Relaxed crystal structures

Sc4Tc3In (Pmma), relaxed in r2SCAN:
{"group": "Pmma", "cell": {"a": 4.652, "b": 13.566, "c": 4.672}, "sites": [["Sc", "4k", 0.25, 0.1217, 0.24], ["Sc", "4k", 0.25, 0.3471, 0.2492], ["Tc", "2e", 0.25, 0, 0.7094], ["Tc", "4k", 0.25, 0.2382, 0.7476], ["In", "2f", 0.25, 0.5, 0.7497]]}

Sc4Ru3In (P4/mmm), relaxed in r2SCAN:
{"group": "P4/mmm", "cell": {"a": 3.25, "c": 13.495}, "sites": [["Sc", "2g", 0, 0, 0.1154], ["Sc", "2g", 0, 0, 0.3438], ["Ru", "1c", 0.5, 0.5, 0], ["Ru", "2h", 0.5, 0.5, 0.2385], ["In", "1d", 0.5, 0.5, 0.5]]}

Sc3Zr3CoIn2 (P-62m), relaxed in PBEsol:
{"group": "P-62m", "cell": {"a": 8.08, "c": 3.334}, "sites": [["Zr", "3f", 0.2398, 0, 0], ["Sc", "3g", 0.6153, 0, 0.5], ["Co", "1b", 0, 0, 0.5], ["In", "2c", "1/3", "2/3", 0]]}

Sc6FeInTe (P-6), relaxed in PBEsol:
{"group": "P-6", "cell": {"a": 7.708, "c": 3.696}, "sites": [["Sc", "3j", 0.2316, -0.0042, 0], ["Sc", "3k", 0.6183, 0.0063, 0.5], ["Fe", "1b", 0, 0, 0.5], ["In", "1c", "1/3", "2/3", 0], ["Te", "1e", "2/3", "1/3", 0]]}

Sc3Zr3FeInBi (P-6), relaxed in PBEsol:
{"group": "P-6", "cell": {"a": 8.035, "c": 3.431}, "sites": [["Zr", "3j", 0.2353, -0.0023, 0], ["Sc", "3k", 0.6175, -0.0016, 0.5], ["Fe", "1b", 0, 0, 0.5], ["In", "1c", "1/3", "2/3", 0], ["Bi", "1e", "2/3", "1/3", 0]]}
